Relaxed surfaces of KIrO2 (R-3m)

Miller indices refer to the conventional cell with roughly a = 3.2 Å, c = 17.7 Å. A slab's termination, or an adsorbate's site, needn't be the most stable one. Unless it was free, the lattice is the bulk crystal's, which may come from another functional.

A (0001) slab (6 Ir, 6 K and 12 O atoms), relaxed in r2SCAN:
24
Lattice="3.2752 0 0 0 5.6727 0 0 0 32.1847" pbc="T T F"
K 0 0.012 7.992
O 0 1.903 9.664
O 1.638 4.714 9.654
Ir 1.638 0.954 10.548
Ir 0 3.773 10.549
O 0 0.002 11.442
O 1.638 2.834 11.446
K 0 1.891 13.322
K 1.638 4.727 13.313
O 1.638 0.945 15.196
O 0 3.782 15.196
Ir 0 0 16.092
Ir 1.638 2.836 16.092
O 0 1.891 16.989
O 1.638 4.727 16.989
K 1.638 0.946 18.871
K 0 3.782 18.863
O 1.638 2.838 20.739
O 0 5.671 20.742
Ir 0 1.9 21.636
Ir 1.638 4.718 21.636
O 1.638 0.958 22.531
O 0 3.769 22.521
K 0 5.661 24.193

A (10-17) slab (14 Ir, 14 K and 28 O atoms), relaxed in r2SCAN:
56
Lattice="6.5503 0 0 -1.6376 8.6319 0 0 0 28.3064" pbc="T T F"
K 4.914 8.063 7.534
O 0.012 6.626 8.694
O 3.264 6.627 8.693
O -0.003 4.095 8.838
O 3.278 4.102 8.84
Ir 1.638 5.332 8.844
Ir 4.913 5.315 8.847
K 1.664 2.116 9.491
K 4.885 2.104 9.491
O 0 0.227 10.394
O 3.275 0.22 10.427
Ir 0.004 7.572 10.525
Ir 3.271 7.572 10.525
O 1.637 6.296 10.622
O 4.913 6.301 10.613
K 0.003 4.318 11.456
K 3.272 4.324 11.46
O 1.64 2.428 12.234
O 4.911 2.429 12.233
Ir 0 1.134 12.312
Ir 3.275 1.128 12.319
O -0.003 8.473 12.42
O 3.278 8.473 12.419
K 1.637 6.526 13.26
K 4.913 6.525 13.256
O 0 4.597 14.096
O 3.275 4.593 14.089
O 0 1.994 14.21
O 3.275 1.998 14.217
Ir 1.638 3.295 14.154
Ir 4.912 3.296 14.153
K 4.913 0.065 15.046
K 1.637 0.066 15.05
O 1.635 6.749 15.887
O 4.916 6.749 15.887
Ir 0 5.457 15.994
Ir 3.275 5.463 15.987
O 1.64 4.162 16.074
O 4.911 4.163 16.072
K 3.278 2.267 16.846
K -0.003 2.273 16.85
O 1.637 0.29 17.693
O 4.913 0.295 17.685
Ir 1.642 7.651 17.781
Ir 4.909 7.651 17.781
O 0 6.364 17.913
O 3.276 6.371 17.879
K 1.665 4.487 18.815
K 4.886 4.475 18.816
Ir 1.638 1.276 19.459
Ir 4.912 1.259 19.463
O 0.003 2.496 19.468
O 3.272 2.489 19.466
O 1.649 8.595 19.613
O 4.901 8.596 19.613
K -0.002 7.16 20.772

A (10-17) slab (14 Ir, 14 K and 28 O atoms), relaxed in r2SCAN:
56
Lattice="3.2752 0 0 0 17.2638 0 0 0 28.4675" pbc="T T F"
K 0 4.756 7.496
O 0 2.306 7.918
Ir 1.638 0.996 8.039
O 0 17.037 8.007
K 1.638 14.941 8.488
O 1.638 4.452 9.581
O 0 13.185 9.663
Ir 0 3.159 9.791
O 0 10.64 9.752
Ir 1.638 11.863 9.78
O 1.638 1.888 9.862
K 1.638 8.554 10.399
K 0 17.178 10.638
O 0 6.707 11.341
Ir 1.638 5.41 11.468
Ir 0 14.051 11.543
O 1.638 15.322 11.471
O 0 4.114 11.637
O 1.638 12.774 11.584
K 0 10.77 12.387
K 1.638 2.164 12.495
Ir 0 7.582 13.249
O 1.638 8.88 13.171
O 0 0.246 13.307
O 1.638 6.289 13.341
Ir 1.638 16.214 13.384
O 0 14.916 13.458
K 0 4.349 14.234
K 1.638 12.981 14.234
O 0 11.046 15.01
O 1.638 2.41 15.126
Ir 1.638 9.748 15.083
Ir 0 1.116 15.219
O 0 8.453 15.16
O 1.638 17.083 15.296
K 1.638 6.535 15.973
K 0 15.192 16.08
O 0 4.584 16.831
Ir 0 11.912 16.924
O 1.638 13.188 16.883
Ir 1.638 3.289 17
O 1.638 10.64 16.996
O 0 1.992 17.126
K 0 8.784 17.829
K 1.638 0.144 18.068
O 1.638 6.81 18.605
Ir 0 5.539 18.676
Ir 1.638 14.1 18.688
O 0 15.322 18.715
O 0 12.778 18.804
O 1.638 4.247 18.887
K 1.638 11.022 19.979
Ir 1.638 7.703 20.428
O 0 6.392 20.549
O 0 8.925 20.461
K 0 3.942 20.971

A (1 0 -1 10) slab (8 Ir, 8 K and 16 O atoms), relaxed in r2SCAN:
32
Lattice="3.2752 0 0 0 10.9589 0 0 0 26.1909" pbc="T T F"
K 0 4.253 7.045
O 0 1.881 7.891
Ir 1.638 0.616 8.225
O 0 10.373 8.401
O 1.638 4.273 9.202
K 1.638 8.415 9.33
Ir 0 3.031 9.601
O 1.638 1.785 9.875
O 0 6.773 10.608
Ir 1.638 5.512 10.919
K 0 10.909 10.994
O 0 4.257 11.274
O 1.638 9.194 12.074
K 1.638 2.44 12.42
Ir 0 7.934 12.357
O 1.638 6.667 12.639
O 0 0.674 13.551
K 0 4.901 13.771
Ir 1.638 10.366 13.834
O 0 9.106 14.117
O 1.638 3.084 14.917
K 1.638 7.391 15.197
Ir 0 1.829 15.272
O 1.638 0.568 15.583
O 0 5.556 16.316
Ir 1.638 4.31 16.59
K 0 9.885 16.861
O 0 3.068 16.989
O 1.638 7.927 17.79
Ir 0 6.725 17.966
O 1.638 5.46 18.3
K 1.638 3.088 19.146

A (0 1 -1 11) slab (16 Ir, 16 K and 32 O atoms), relaxed in r2SCAN:
64
Lattice="6.5503 0 0 1.6376 11.7843 0 0 0 26.2304" pbc="T T F"
K 6.466 0.651 7.587
O 6.595 6.506 8.344
O 3.397 6.501 8.486
Ir 7.039 4.797 8.613
O 3.212 2.677 8.676
O 6.598 2.762 8.697
Ir 2.949 4.767 8.723
K 3.297 9.256 9.061
K 6.524 9.299 9.061
O 1.619 0.017 9.72
O 4.916 0.064 9.739
Ir 1.634 2.09 9.85
Ir 4.884 2.237 9.796
O 4.808 4.272 9.788
O 1.656 4.054 10.064
K 4.979 6.694 10.491
K 1.659 6.794 10.602
O 3.286 1.638 11.006
O 6.519 1.655 11.025
Ir 1.622 11.378 10.98
Ir 4.917 11.37 10.969
O 1.633 9.271 11.092
O 4.913 9.256 11.094
K 6.469 4.236 11.912
K 3.323 4.24 11.973
O 3.274 10.961 12.201
O 6.544 10.968 12.217
Ir 3.276 8.886 12.367
Ir 6.547 8.89 12.373
O 3.284 6.793 12.611
O 6.549 6.794 12.614
K 1.637 1.793 13.111
K 4.913 1.75 13.119
O 1.638 8.534 13.617
O 4.904 8.534 13.62
Ir 1.641 6.438 13.858
Ir 4.912 6.441 13.863
O 1.644 4.359 14.014
O 4.914 4.367 14.03
K 1.719 11.091 14.319
K 4.865 11.088 14.257
O 3.275 6.072 15.136
O 6.555 6.057 15.138
O 3.264 1.905 15.225
O 6.582 1.889 15.205
Ir 6.566 3.949 15.25
Ir 3.271 3.958 15.262
K 6.529 8.533 15.629
K 3.209 8.634 15.739
O 6.532 11.273 16.166
Ir 1.667 1.306 16.435
Ir 4.917 1.453 16.381
O 3.38 11.056 16.443
O 1.634 3.479 16.492
O 4.931 3.527 16.51
K 1.664 6.028 17.169
K 4.891 6.071 17.17
O 6.503 0.781 17.533
Ir 5.239 10.56 17.508
O 3.338 0.866 17.554
Ir 7.699 10.53 17.617
O 4.791 8.826 17.745
O 1.593 8.821 17.887
K 6.635 2.892 18.644

A (01-18) slab (7 Ir, 7 K and 14 O atoms), relaxed in r2SCAN with the first 12 atoms held:
28
Lattice="3.2752 0 0 0 9.3764 0 0 0 28.5764" pbc="T T F"
O 1.638 9.256 12.415
K 1.638 2.512 12.809
Ir 1.638 7.201 12.809
O 1.638 5.145 13.203
O 0 6.968 14.091
K 0 0.224 14.485
Ir 0 4.913 14.485
O 0 2.857 14.879
O 1.638 4.68 15.767
Ir 1.638 2.625 16.162
K 1.638 7.313 16.162
O 1.638 0.569 16.556
K 0 0.878 8.054
O 0 3.986 8.992
K 1.638 6.593 9.361
Ir 1.638 2.989 9.666
O 1.638 9.166 9.747
O 0 1.989 10.411
Ir 0 9.36 11.016
K 0 4.877 11.406
O 0 7.388 11.508
O 0 2.383 17.413
Ir 0 0.365 17.803
K 0 4.801 18.172
O 0 7.701 18.193
O 1.638 0.136 18.993
Ir 1.638 7.561 19.519
O 0 7.248 20.534
